Relaxed structures: CuCd4As3

Hydrostatic pressure was applied to CuCd4As3. The atoms and the lattice relaxed at each pressure.

CuCd4As3 (P-6m2), unstable to distortion according to a learned potential, relaxed in PBEsol (VASP):
{"group": "P-6m2", "cell": {"a": 4.718, "c": 8.906}, "sites": [["As", "1d", "1/3", "2/3", 0.5], ["As", "2i", "2/3", "1/3", 0.1449], ["Cd", "1a", 0, 0, 0], ["Cd", "1b", 0, 0, 0.5], ["Cd", "2h", "1/3", "2/3", 0.1902], ["Cu", "1f", "2/3", "1/3", 0.5]]}

CuCd4As3 (P-6m2), at 1.5 GPa, relaxed in PBEsol (VASP):
{"group": "P-6m2", "cell": {"a": 4.698, "c": 8.724}, "sites": [["As", "1d", "1/3", "2/3", 0.5], ["As", "2i", "2/3", "1/3", 0.1486], ["Cd", "1a", 0, 0, 0], ["Cd", "1b", 0, 0, 0.5], ["Cd", "2h", "1/3", "2/3", 0.1882], ["Cu", "1f", "2/3", "1/3", 0.5]]}

CuCd4As3 (P-6m2), at 3 GPa, relaxed in PBEsol (VASP):
{"group": "P-6m2", "cell": {"a": 4.681, "c": 8.559}, "sites": [["As", "1d", "1/3", "2/3", 0.5], ["As", "2i", "2/3", "1/3", 0.1524], ["Cd", "1a", 0, 0, 0], ["Cd", "1b", 0, 0, 0.5], ["Cd", "2h", "1/3", "2/3", 0.1859], ["Cu", "1f", "2/3", "1/3", 0.5]]}

CuCd4As3 (P-6m2), at 6 GPa, relaxed in PBEsol (VASP):
{"group": "P-6m2", "cell": {"a": 4.656, "c": 8.269}, "sites": [["As", "1d", "1/3", "2/3", 0.5], ["As", "2i", "2/3", "1/3", 0.161], ["Cd", "1a", 0, 0, 0], ["Cd", "1b", 0, 0, 0.5], ["Cd", "2h", "1/3", "2/3", 0.1812], ["Cu", "1f", "2/3", "1/3", 0.5]]}
